Relaxed crystal structures

Ca2AuIn8 (P4/mmm), relaxed in r2SCAN:
{"group": "P4/mmm", "cell": {"a": 4.775, "c": 12.138}, "sites": [["Ca", "2g", 0, 0, 0.3135], ["Au", "1a", 0, 0, 0], ["In", "2e", 0, 0.5, 0.5], ["In", "2h", 0.5, 0.5, 0.3053], ["In", "4i", 0, 0.5, 0.1307]]}

CaInSi (P3m1), relaxed in r2SCAN:
{"group": "P3m1", "cell": {"a": 4.363, "c": 4.566}, "sites": [["Ca", "1a", 0, 0, 0], ["In", "1b", "1/3", "2/3", 0.5491], ["Si", "1c", "2/3", "1/3", 0.403]]}

CaNb5In4 (P4/mmm), relaxed in r2SCAN:
{"group": "P4/mmm", "cell": {"a": 4.794, "c": 18.808}, "sites": [["Nb", "1a", 0, 0, 0], ["Nb", "1c", 0.5, 0.5, 0], ["Nb", "4i", 0, 0.5, 0.087], ["Nb", "2g", 0, 0, 0.1647], ["Nb", "2h", 0.5, 0.5, 0.1614], ["In", "4i", 0, 0.5, 0.2583], ["Ca", "2g", 0, 0, 0.3795], ["In", "2h", 0.5, 0.5, 0.3775], ["In", "2e", 0, 0.5, 0.5]]}

CaNb3In2 (P4/mmm), relaxed in r2SCAN:
{"group": "P4/mmm", "cell": {"a": 3.425, "c": 11.022}, "sites": [["Ca", "1a", 0, 0, 0], ["In", "2h", 0.5, 0.5, 0.2038], ["Nb", "2g", 0, 0, 0.3679], ["Nb", "1d", 0.5, 0.5, 0.5]]}

CaIn4Sn4 (I4/mmm), relaxed in r2SCAN:
{"group": "I4/mmm", "cell": {"a": 10.703, "c": 4.266}, "sites": [["Ca", "2a", 0, 0, 0], ["Sn", "8h", 0.3243, 0.3243, 0], ["In", "8i", 0.3365, 0, 0]]}

CaIn4Pb4 (I4/mmm), relaxed in r2SCAN:
{"group": "I4/mmm", "cell": {"a": 10.08, "c": 5.141}, "sites": [["Ca", "2a", 0, 0, 0], ["Pb", "8h", 0.3263, 0.3263, 0], ["In", "8i", 0.3432, 0, 0]]}

CaIn4Pb5 (P4/mmm), relaxed in r2SCAN:
{"group": "P4/mmm", "cell": {"a": 4.802, "c": 24.751}, "sites": [["Pb", "1a", 0, 0, 0], ["Pb", "1c", 0.5, 0.5, 0], ["Pb", "4i", 0, 0.5, 0.1062], ["Pb", "2g", 0, 0, 0.218], ["Pb", "2h", 0.5, 0.5, 0.2117], ["In", "4i", 0, 0.5, 0.3129], ["Ca", "2g", 0, 0, 0.4065], ["In", "2h", 0.5, 0.5, 0.4098], ["In", "2e", 0, 0.5, 0.5]]}

CaIn4Pb5 (Cmmm), relaxed in r2SCAN:
{"group": "Cmmm", "cell": {"a": 4.98, "b": 23.636, "c": 4.906}, "sites": [["Ca", "2a", 0, 0, 0], ["Pb", "2c", 0.5, 0, 0.5], ["In", "4j", 0, 0.0987, 0.5], ["In", "4i", 0, 0.4004, 0], ["Pb", "4i", 0, 0.1885, 0], ["Pb", "4j", 0, 0.3028, 0.5]]}

CaLa3In2 (P4/mmm), relaxed in PBEsol:
{"group": "P4/mmm", "cell": {"a": 3.711, "c": 13.141}, "sites": [["Ca", "1a", 0, 0, 0], ["In", "2h", 0.5, 0.5, 0.1515], ["La", "2g", 0, 0, 0.3108], ["La", "1d", 0.5, 0.5, 0.5]]}

CaIn5Pb2 (P4/mmm), relaxed in r2SCAN:
{"group": "P4/mmm", "cell": {"a": 4.759, "c": 9.729}, "sites": [["Ca", "1a", 0, 0, 0], ["In", "1c", 0.5, 0.5, 0], ["In", "4i", 0, 0.5, 0.2423], ["Pb", "1b", 0, 0, 0.5], ["Pb", "1d", 0.5, 0.5, 0.5]]}

CaIn5Pb2 (P4/mmm), relaxed in PBEsol:
{"group": "P4/mmm", "cell": {"a": 4.724, "c": 9.567}, "sites": [["Ca", "1a", 0, 0, 0], ["In", "1c", 0.5, 0.5, 0], ["In", "4i", 0, 0.5, 0.2432], ["Pb", "1b", 0, 0, 0.5], ["Pb", "1d", 0.5, 0.5, 0.5]]}

CaZr2NbIn2 (P4/mmm), relaxed in PBEsol:
{"group": "P4/mmm", "cell": {"a": 3.525, "c": 10.933}, "sites": [["Ca", "1a", 0, 0, 0], ["In", "2h", 0.5, 0.5, 0.1952], ["Zr", "2g", 0, 0, 0.3579], ["Nb", "1d", 0.5, 0.5, 0.5]]}

CaZr2MoIn2 (P4/mmm), relaxed in PBEsol:
{"group": "P4/mmm", "cell": {"a": 3.438, "c": 11.175}, "sites": [["Ca", "1a", 0, 0, 0], ["In", "2h", 0.5, 0.5, 0.1956], ["Zr", "2g", 0, 0, 0.3652], ["Mo", "1d", 0.5, 0.5, 0.5]]}

CaZr2RuIn2 (P4/mmm), relaxed in r2SCAN:
{"group": "P4/mmm", "cell": {"a": 3.266, "c": 12.317}, "sites": [["Ca", "1a", 0, 0, 0], ["In", "2h", 0.5, 0.5, 0.1926], ["Zr", "2g", 0, 0, 0.3684], ["Ru", "1d", 0.5, 0.5, 0.5]]}

CaTi2NbIn2 (P4/mmm), relaxed in PBEsol:
{"group": "P4/mmm", "cell": {"a": 3.346, "c": 10.991}, "sites": [["Ca", "1a", 0, 0, 0], ["In", "2h", 0.5, 0.5, 0.208], ["Ti", "2g", 0, 0, 0.3682], ["Nb", "1d", 0.5, 0.5, 0.5]]}

CaTi3In2 (P4/mmm), relaxed in r2SCAN:
{"group": "P4/mmm", "cell": {"a": 3.446, "c": 10.784}, "sites": [["Ca", "1a", 0, 0, 0], ["In", "2h", 0.5, 0.5, 0.2102], ["Ti", "2g", 0, 0, 0.3682], ["Ti", "1d", 0.5, 0.5, 0.5]]}

CaTi2NbIn2 (P4/mmm), relaxed in r2SCAN:
{"group": "P4/mmm", "cell": {"a": 3.402, "c": 11.054}, "sites": [["Ca", "1a", 0, 0, 0], ["In", "2h", 0.5, 0.5, 0.2079], ["Ti", "2g", 0, 0, 0.3666], ["Nb", "1d", 0.5, 0.5, 0.5]]}
